Relaxed point defects in MgSiAs2 (I-42d)

Each is one defect in a periodic cell, named by the atoms that it adds and removes. Nearby atoms may have rearranged, and its site needn't be the most stable one. Unless it was free, the lattice is the bulk crystal's, which may come from another functional.

P in place of one Si atom (As24Mg12PSi11, charge -1), relaxed in r2SCAN:
48
Lattice="-8.8746 2.9582 -5.3452 -2.9582 8.8746 5.3452 2.9582 8.8746 -5.3452" pbc="T T T"
Mg -5.989 8.955 -7.862
As -7.44 7.156 -6.655
As -4.462 10.729 -6.657
As -7.496 13.22 -6.713
P -5.28 12.824 -6.064
Si -5.918 5.881 -5.382
Mg -2.992 14.732 -5.297
Mg -8.802 8.903 -5.205
Mg -3.076 8.936 -5.221
Mg -8.911 14.862 -5.237
As -6.977 10.334 -4.161
As -7.152 4.4 -4.056
As -4.7 7.328 -3.965
As 1.265 7.402 -3.996
As -1.252 10.354 -3.975
As -4.659 13.314 -3.859
As -7.216 16.372 -3.919
Mg -8.731 11.67 -2.834
Si -5.853 2.931 -2.734
Mg -8.836 5.904 -2.705
Mg -2.947 5.877 -2.676
Si -6.064 8.834 -2.72
Si -0.001 14.77 -2.675
Mg -2.975 17.716 -2.689
Si -0.023 8.836 -2.643
Mg -2.968 11.764 -2.617
Si -5.943 14.851 -2.643
As -4.462 10.032 -1.385
As -10.341 10.144 -1.368
As -7.418 13.501 -1.4
As -1.498 1.662 -1.344
As -4.427 4.213 -1.33
As -7.415 7.543 -1.267
As -1.466 7.538 -1.305
As -1.513 13.532 -1.325
As -4.491 16.122 -1.254
Mg -5.886 11.809 -0.112
Si -2.956 2.949 -0.006
Si -2.966 8.845 -0.021
Si -8.885 8.867 -0.02
Si -2.986 14.803 0.016
As -1.699 4.434 1.323
As -4.221 7.366 1.333
As -7.56 10.339 1.273
As -4.222 13.263 1.316
As -1.679 10.287 1.356
Si -2.952 11.781 2.664
Mg -2.943 8.856 5.316

P in place of one Si atom (As24Mg12PSi11, charge -3), loosely relaxed in r2SCAN:
48
Lattice="-8.8746 2.9582 -5.3452 -2.9582 8.8746 5.3452 2.9582 8.8746 -5.3452" pbc="T T T"
Mg -6.08 8.85 -8.098
Si -2.961 11.748 -8.086
Mg -6.072 14.678 -7.837
As -4.182 10.107 -6.98
As -7.493 7.218 -6.629
As -7.408 12.965 -6.442
Si -6.048 5.886 -5.294
Si -0.026 11.801 -5.313
Mg -8.884 8.932 -5.218
Mg -3.151 14.705 -5.12
Mg -3.097 8.932 -4.94
P -4.809 10.879 -4.921
As -6.861 10.188 -4.096
As -7.294 16.361 -4.076
As -7.308 4.391 -3.96
As 1.218 7.499 -3.982
As -4.706 7.188 -3.864
As -1.264 10.42 -3.898
Mg -7.655 12.634 -3.755
As -5.015 13.539 -3.765
Mg -3.266 11.844 -2.894
Si -5.93 8.704 -2.551
Si -0.031 14.815 -2.618
Mg -2.988 5.794 -2.534
Si -0.007 8.983 -2.543
Si -5.929 15.179 -2.481
As -10.227 10.248 -1.598
As -1.505 1.69 -1.372
As -1.661 13.574 -1.427
As -7.438 13.728 -1.351
As -1.505 7.595 -1.295
As -4.44 10.069 -1.296
As -4.571 4.166 -1.218
As -7.481 7.525 -1.237
As -4.473 16.385 -1.08
Mg -0.092 11.903 -0.249
Mg -5.911 11.952 -0.22
Si -8.983 8.938 -0.082
Si -3.008 14.9 -0.002
Si -2.933 8.901 0.069
As -7.572 10.425 1.144
As -4.242 7.39 1.349
As -4.248 13.333 1.316
As -1.733 4.43 1.386
As -1.602 10.367 1.379
Mg -5.99 8.938 2.617
Si -2.956 11.832 2.639
Mg -2.92 8.803 5.223

P in place of one Si atom (As24Mg12PSi11, charge -2, atomic moments summing to 0.4 μB), loosely relaxed in r2SCAN:
48
Lattice="-8.8746 2.9582 -5.3452 -2.9582 8.8746 5.3452 2.9582 8.8746 -5.3452" pbc="T T T"
Mg -5.988 14.658 -7.892
Mg -6.011 9.01 -7.837
As -7.457 7.155 -6.68
As -4.431 10.755 -6.645
As -7.536 13.033 -6.552
P -5.085 12.857 -5.936
Si -5.961 5.863 -5.389
Mg -2.965 14.724 -5.38
Mg -3.104 8.93 -5.282
Mg -8.855 14.842 -5.279
Mg -8.87 20.673 -5.349
Mg -8.834 8.903 -5.222
As -6.96 10.327 -4.199
As -1.335 10.37 -4.068
As -7.192 4.409 -4.016
As -4.701 7.309 -4.012
As 1.217 7.45 -3.948
As -7.217 16.392 -3.902
As -4.488 13.383 -3.768
Mg -8.73 11.697 -2.918
Si -5.843 2.937 -2.736
Mg -2.941 5.877 -2.733
Si -6.061 8.801 -2.748
Si 0.005 14.769 -2.683
Mg -2.993 17.714 -2.681
Si -0.113 8.934 -2.635
Si -5.929 14.853 -2.645
Mg -2.891 11.76 -2.54
As -4.377 4.215 -1.374
As -4.464 10.014 -1.405
As -10.324 10.161 -1.393
As -7.44 13.509 -1.425
As -1.494 1.657 -1.343
As -7.452 7.548 -1.286
As -1.518 7.532 -1.341
As -1.464 13.566 -1.27
As -4.494 16.111 -1.236
Mg -5.885 11.817 -0.167
Si -2.958 2.951 -0.011
Si -2.993 8.814 -0.019
Si -8.883 8.888 -0.009
Si -2.966 14.829 0.039
As -4.252 7.351 1.336
As -1.7 10.308 1.306
As -7.534 10.363 1.254
As -4.227 13.259 1.278
As -1.676 4.393 1.366
Si -2.97 11.775 2.642

P in place of one Si atom (As48Mg24PSi23, charge +1), relaxed in r2SCAN:
96
Lattice="-5.9164 5.9164 -10.6904 -8.8746 -8.8746 -5.3452 -8.8746 8.8746 5.3452" pbc="T T T"
As -13.097 -1.471 -14.72
Mg -14.745 0.021 -13.375
As -13.329 -4.217 -12.028
As -19.225 1.701 -12.016
As -13.302 1.709 -12.023
P -14.787 -2.958 -10.697
Mg -11.82 0.018 -10.713
Si -14.784 2.974 -10.693
Si -8.875 2.952 -10.705
Mg -17.762 5.917 -10.666
As -10.122 -4.436 -9.365
As -13.532 -1.506 -9.356
As -16.053 1.485 -9.369
As -10.136 1.483 -9.355
As -7.603 4.432 -9.372
As -13.522 4.455 -9.359
As -16.045 7.402 -9.37
As -19.469 4.429 -9.315
As -10.109 7.411 -9.32
Mg -11.808 -2.997 -8.01
Si -14.825 0 -8.019
Si -8.873 -0.002 -8.025
Mg -5.951 2.939 -8.03
Mg -17.739 2.962 -8.013
Mg -11.829 2.969 -8.035
Si -14.786 5.932 -8.021
Si -8.868 5.878 -8.02
Si -20.706 5.962 -8.017
Mg -17.736 8.88 -8.029
Mg -11.831 8.884 -8.007
As -10.346 -7.178 -6.692
As -16.269 -1.268 -6.667
As -10.36 -1.269 -6.7
As -13.296 1.245 -6.725
As -7.397 1.256 -6.68
As -10.347 4.646 -6.669
As -16.259 4.658 -6.69
As -19.22 7.193 -6.678
As -13.306 7.188 -6.684
As -7.368 7.177 -6.683
As -16.26 10.566 -6.683
Si -11.83 -0.007 -5.355
Si -5.915 -0.008 -5.351
Mg -14.784 2.948 -5.37
Mg -8.879 2.94 -5.36
Si -17.736 5.92 -5.352
Si -11.807 -5.919 -5.338
Mg -14.788 -2.956 -5.324
Mg -8.877 -2.957 -5.343
Si -17.751 0.006 -5.338
Mg -20.681 2.949 -5.328
Si -11.839 5.917 -5.349
Mg -14.783 8.879 -5.339
Mg -8.887 8.885 -5.324
Si -11.84 11.839 -5.341
As -10.563 -4.443 -3.981
As -13.09 -1.476 -4.008
As -7.181 -1.474 -4.009
As -16.474 1.481 -4.014
As -10.57 1.474 -4.014
As -4.643 1.478 -4.025
As -13.095 4.425 -4.021
As -7.165 4.465 -4.009
As -16.481 7.397 -4.011
As -10.58 7.401 -4.016
As -13.096 10.368 -3.992
Si -11.833 -2.951 -2.661
Si -5.907 -2.948 -2.678
Mg -14.783 0.006 -2.672
Mg -8.877 -0.001 -2.67
Mg -2.949 -0.004 -2.678
Si -17.735 2.961 -2.677
Si -11.83 2.955 -2.677
Si -5.866 2.962 -2.671
Mg -14.784 5.916 -2.681
Mg -8.891 5.961 -2.664
Si -11.831 8.882 -2.667
As -7.387 1.717 -1.364
As -10.335 4.225 -1.365
As -10.363 -1.685 -1.323
As -4.434 -1.684 -1.339
As -13.304 1.697 -1.33
As -16.271 4.235 -1.342
As -4.424 4.228 -1.315
As -13.304 7.608 -1.339
As -10.343 10.142 -1.345
Mg -17.743 -0.001 -0.021
Mg -5.9 0.018 0.001
Si -14.787 2.974 -0.013
Si -8.866 2.971 -0.008
Mg -11.824 5.91 -0.009
As -13.524 4.437 1.337
As -7.609 4.438 1.339
As -10.136 7.391 1.33
Si -8.87 5.92 2.673
As -7.387 7.183 4.001

P in place of one Si atom (As48Mg24PSi23, atomic moments summing to 0.5 μB), loosely relaxed in r2SCAN:
96
Lattice="-5.9164 5.9164 -10.6904 -8.8746 -8.8746 -5.3452 -8.8746 8.8746 5.3452" pbc="T T T"
As -13.086 -1.486 -14.698
Mg -14.774 0.003 -13.371
As -13.27 -4.255 -12.064
As -19.23 1.69 -12.027
As -13.309 1.696 -12.021
Mg -11.825 0.004 -10.7
Si -20.705 2.963 -10.697
Si -14.794 2.956 -10.687
Si -8.875 2.962 -10.691
Mg -11.84 5.898 -10.688
Mg -5.917 5.916 -10.68
As -16.059 1.478 -9.351
As -10.137 1.483 -9.355
As -19.423 4.438 -9.378
As -10.155 7.395 -9.37
As -10.132 -4.434 -9.347
As -13.507 -1.448 -9.32
As -13.532 4.429 -9.344
As -7.621 4.445 -9.349
As -16.058 7.397 -9.347
Mg -11.832 -2.97 -8.009
Si -14.787 0.019 -8
Si -8.877 0.004 -8.014
Mg -17.75 2.963 -8.015
Mg -11.828 2.959 -8.012
Mg -5.926 2.957 -8.029
Si -20.685 5.908 -8.027
Si -14.791 5.917 -8.012
Si -8.893 5.926 -8.02
Mg -17.748 8.876 -8.008
Mg -11.835 8.875 -8.021
As -10.35 -7.181 -6.674
As -16.259 -1.259 -6.669
As -10.357 -1.262 -6.68
As -13.306 1.282 -6.664
As -7.395 1.266 -6.682
As -16.267 4.651 -6.674
As -10.353 4.655 -6.674
As -19.225 7.177 -6.679
As -13.311 7.183 -6.683
As -7.427 7.213 -6.715
As -16.265 10.57 -6.674
Mg -8.879 -2.957 -5.344
Si -11.837 -0.001 -5.34
Si -5.918 0.001 -5.343
Mg -8.882 2.949 -5.346
Mg -20.695 2.952 -5.33
Mg -14.795 2.962 -5.329
Si -17.745 5.919 -5.341
Si -11.838 5.917 -5.343
P -5.918 5.919 -5.332
Mg -14.789 8.872 -5.34
Mg -8.891 8.88 -5.333
As -10.57 -4.441 -4.005
As -13.098 -1.482 -4.005
As -7.181 -1.479 -4.01
As -16.489 1.477 -3.999
As -10.572 1.476 -4.005
As -4.66 1.482 -4.005
As -13.099 4.443 -4.001
As -7.221 4.409 -3.963
As -16.484 7.396 -3.999
As -10.577 7.393 -4.001
As -13.093 10.358 -4.011
Si -11.831 -2.959 -2.668
Si -5.918 -2.956 -2.669
Mg -14.791 -0.002 -2.668
Mg -8.873 -0.001 -2.675
Mg -2.96 0.005 -2.668
Si -5.927 2.947 -2.653
Si -17.746 2.961 -2.662
Si -11.834 2.96 -2.671
Mg -14.791 5.918 -2.661
Si -11.834 8.88 -2.666
Mg -8.884 5.935 -2.647
As -10.347 -1.696 -1.341
As -4.436 -1.693 -1.341
As -13.31 1.693 -1.337
As -7.401 1.677 -1.318
As -16.269 4.223 -1.329
As -10.357 4.219 -1.334
As -4.441 4.217 -1.335
As -13.308 7.612 -1.329
As -10.351 10.141 -1.333
Mg -11.818 0.005 -0.014
Si -14.788 2.957 0.002
Si -8.878 2.956 0.005
Si -2.961 2.958 0.001
Mg -11.837 5.912 0.007
Mg -5.914 5.911 0.006
Si -8.874 8.875 0.006
As -13.529 4.434 1.345
As -7.617 4.438 1.339
As -10.143 7.398 1.339
Si -8.877 5.921 2.677
As -7.401 7.186 4.011

P in place of one Si atom (As24Mg12PSi11, charge +1), relaxed in HSE06:
48
Lattice="-8.8746 2.9582 -5.3452 -2.9582 8.8746 5.3452 2.9582 8.8746 -5.3452" pbc="T T T"
Mg -5.956 8.852 -8.037
As -7.401 7.176 -6.669
As -4.465 10.569 -6.669
As -7.363 13.081 -6.676
Si -5.917 5.921 -5.348
Mg -2.929 8.855 -5.32
P -5.918 11.829 -5.349
As -7.177 4.435 -4.02
As -4.654 7.396 -4.005
As 1.262 7.38 -4.041
As -1.22 10.336 -3.984
As -7.164 10.38 -4.004
As -4.672 13.3 -4.021
As -7.18 16.271 -4.015
Si -5.926 2.989 -2.66
Mg -8.842 5.929 -2.696
Mg -2.963 5.906 -2.671
Si 0.013 8.816 -2.669
Si -5.878 8.886 -2.664
Mg -2.951 11.794 -2.678
Mg -8.896 11.872 -2.665
Si -5.958 14.782 -2.665
Si -0.007 14.783 -2.677
As -7.407 7.648 -1.361
As -10.356 10.143 -1.355
As -1.492 13.511 -1.362
As -4.431 16.035 -1.367
As -1.486 1.689 -1.348
As -4.439 4.219 -1.311
As -1.485 7.598 -1.329
As -4.442 10.159 -1.305
As -7.399 13.513 -1.312
Si -2.948 2.945 -0.005
Mg -5.918 5.948 -0.039
Mg -0.014 5.9 -0.002
Si -8.891 8.889 -0.012
Si -2.957 8.874 -0.004
Mg -0.019 11.838 0.015
Si -2.966 14.768 -0.022
Mg -5.934 11.829 0.055
As -4.21 7.387 1.326
As -1.711 10.359 1.335
As -4.213 13.311 1.346
As -1.705 4.421 1.352
As -7.655 10.342 1.377
Mg -5.908 8.867 2.657
Si -2.963 11.832 2.678
Mg -2.96 8.878 5.324

P in place of one Si atom (As24Mg12PSi11, atomic moments summing to 0.4 μB), relaxed in HSE06:
48
Lattice="-8.8746 2.9582 -5.3452 -2.9582 8.8746 5.3452 2.9582 8.8746 -5.3452" pbc="T T T"
Mg -5.917 8.876 -8.025
As -7.392 7.187 -6.67
As -4.391 10.539 -6.702
As -7.437 13.148 -6.683
P -5.939 11.826 -5.356
Mg -2.966 14.782 -5.358
Si -5.918 5.916 -5.343
Mg -8.869 8.876 -5.327
Mg -2.952 8.856 -5.339
Mg 2.952 8.87 -5.334
As -7.16 4.419 -4.006
As -4.663 7.396 -3.999
As 1.248 7.397 -3.999
As -1.257 10.345 -4.022
As -4.672 13.314 -3.997
As -7.171 16.274 -4.019
As -7.191 10.347 -3.935
Si -5.89 2.933 -2.688
Mg -8.873 5.908 -2.697
Mg -2.956 5.914 -2.671
Si -0.01 8.877 -2.665
Mg -2.964 11.806 -2.692
Si -5.931 14.797 -2.672
Si -0.009 14.774 -2.672
Si -5.911 8.864 -2.646
Mg -8.894 11.851 -2.644
As -1.486 1.681 -1.338
As -4.437 4.217 -1.34
As -7.409 7.592 -1.344
As -1.475 7.604 -1.326
As -10.37 10.13 -1.335
As -4.421 10.13 -1.324
As -7.399 13.536 -1.331
As -1.504 13.516 -1.347
As -4.432 16.055 -1.342
Si -2.963 2.951 -0.017
Si -8.875 8.872 -0.022
Si -2.951 8.866 0.003
Mg -5.899 11.844 -0.02
Mg -0.03 11.856 0.02
Si -2.964 14.79 -0.01
As -1.71 4.431 1.328
As -4.214 7.379 1.331
As -7.597 10.355 1.289
As -4.21 13.311 1.343
As -1.71 10.357 1.351
Mg -5.92 8.872 2.647
Si -2.964 11.833 2.69

P in place of one Si atom (As24Mg12PSi11, charge -1), relaxed in HSE06:
48
Lattice="-8.8746 2.9582 -5.3452 -2.9582 8.8746 5.3452 2.9582 8.8746 -5.3452" pbc="T T T"
Mg -5.992 8.954 -7.867
As -4.468 10.733 -6.657
As -7.496 13.218 -6.721
As -7.443 7.164 -6.647
P -5.285 12.82 -6.077
Si -5.918 5.88 -5.391
Si -5.93 17.74 -5.351
Mg -2.996 14.733 -5.29
Mg -8.791 8.919 -5.186
Mg -3.074 8.937 -5.219
Mg -8.912 14.861 -5.235
As -6.94 10.357 -4.163
As -7.139 4.401 -4.051
As -4.716 7.336 -3.975
As 1.264 7.4 -4.006
As -1.241 10.353 -3.97
As -4.676 13.296 -3.872
As -7.211 16.365 -3.911
Mg -8.734 11.661 -2.84
Si -5.856 2.93 -2.724
Mg -8.835 5.905 -2.712
Mg -2.953 5.884 -2.681
Si -6.068 8.832 -2.714
Si 0.002 14.77 -2.67
Mg -2.976 17.715 -2.692
Si -0.018 8.826 -2.645
Mg -2.971 11.76 -2.619
Si -5.939 14.844 -2.643
As -4.462 10.031 -1.388
As -10.336 10.136 -1.362
As -7.421 13.497 -1.409
As -1.496 1.663 -1.345
As -4.429 4.211 -1.328
As -7.424 7.546 -1.263
As -1.467 7.543 -1.304
As -1.514 13.532 -1.33
As -4.491 16.115 -1.254
Mg -5.881 11.812 -0.115
Si -2.952 2.949 -0.006
Si -2.972 8.836 -0.019
Mg -11.812 11.818 -0.026
Si -2.984 14.8 0.012
As -1.704 4.441 1.32
As -4.219 7.36 1.34
As -7.564 10.347 1.273
As -4.214 13.265 1.319
As -1.693 10.286 1.354
Si -2.95 11.788 2.671

P in place of one Si atom (As24Mg12PSi11, charge -2, atomic moments summing to 0.4 μB), relaxed in HSE06:
48
Lattice="-8.8746 2.9582 -5.3452 -2.9582 8.8746 5.3452 2.9582 8.8746 -5.3452" pbc="T T T"
Mg -5.983 14.661 -7.904
Mg -6.013 9.019 -7.845
As -7.453 7.16 -6.678
As -4.427 10.764 -6.648
As -7.538 13.038 -6.584
P -5.088 12.855 -5.938
Si -5.955 5.873 -5.39
Mg -2.968 14.72 -5.366
Si -5.925 17.75 -5.351
Mg -3.109 8.926 -5.287
Mg -8.852 14.831 -5.285
Mg -8.867 20.676 -5.335
Mg -8.819 8.913 -5.213
As -6.941 10.348 -4.205
As -1.33 10.363 -4.079
As -7.172 4.416 -4.012
As -4.728 7.331 -4.002
As 1.2 7.453 -3.958
As -7.212 16.382 -3.897
As -4.493 13.36 -3.771
Mg -8.727 11.686 -2.905
Si -5.839 2.941 -2.729
Mg -2.948 5.891 -2.741
Si -6.092 8.817 -2.741
Si 0.011 14.769 -2.673
Mg -2.989 17.71 -2.687
Si -0.121 8.928 -2.64
Si -5.922 14.844 -2.646
Mg -2.892 11.745 -2.537
As -4.377 4.224 -1.375
As -4.477 10.002 -1.406
As -10.324 10.156 -1.378
As -7.441 13.513 -1.425
As -1.49 1.655 -1.342
As -7.451 7.537 -1.279
As -1.517 7.535 -1.335
As -1.466 13.561 -1.272
As -4.493 16.105 -1.24
Mg -5.888 11.815 -0.165
Si -2.957 2.953 -0.017
Si -2.99 8.82 -0.021
Si -2.97 14.821 0.034
As -4.235 7.349 1.338
As -1.7 10.303 1.314
As -7.546 10.36 1.255
As -4.223 13.257 1.284
As -1.683 4.404 1.352
Si -2.965 11.778 2.647

P in place of one Si atom (As24Mg12PSi11, charge -3), relaxed in HSE06:
48
Lattice="-8.8746 2.9582 -5.3452 -2.9582 8.8746 5.3452 2.9582 8.8746 -5.3452" pbc="T T T"
Mg -6.085 8.842 -8.117
Si -2.964 11.757 -8.069
Mg -6.076 14.673 -7.835
As -4.185 10.096 -6.981
As -7.493 7.216 -6.624
As -7.391 12.945 -6.435
Si -6.053 5.876 -5.3
Si -0.034 11.81 -5.311
Mg -8.885 8.944 -5.225
Mg -3.158 14.699 -5.11
Mg -3.104 8.921 -4.934
P -4.792 10.88 -4.922
As -6.84 10.19 -4.114
As -7.286 16.339 -4.08
As -7.306 4.386 -3.956
As 1.205 7.517 -3.981
As -4.727 7.182 -3.868
As -1.272 10.422 -3.9
Mg -7.644 12.629 -3.757
As -5.039 13.534 -3.773
Mg -3.267 11.859 -2.892
Si -5.932 8.71 -2.552
Si -0.037 14.815 -2.637
Mg -2.988 5.8 -2.537
Si -0.012 8.996 -2.539
Si -5.915 15.189 -2.477
As -10.218 10.216 -1.598
As -1.509 1.7 -1.363
As -1.657 13.59 -1.417
As -7.429 13.738 -1.359
As -1.507 7.609 -1.304
As -4.434 10.07 -1.308
As -4.571 4.176 -1.218
As -7.478 7.518 -1.237
As -4.469 16.39 -1.066
Mg -0.096 11.885 -0.256
Mg -5.907 11.951 -0.227
Si -8.965 8.933 -0.064
Si -3.012 14.901 0.013
Si -2.932 8.902 0.067
As -7.578 10.444 1.155
As -4.248 7.396 1.339
As -4.245 13.326 1.324
As -1.729 4.432 1.378
As -1.61 10.358 1.39
Mg -5.993 8.941 2.617
Si -2.954 11.831 2.646
Mg -2.916 8.794 5.218
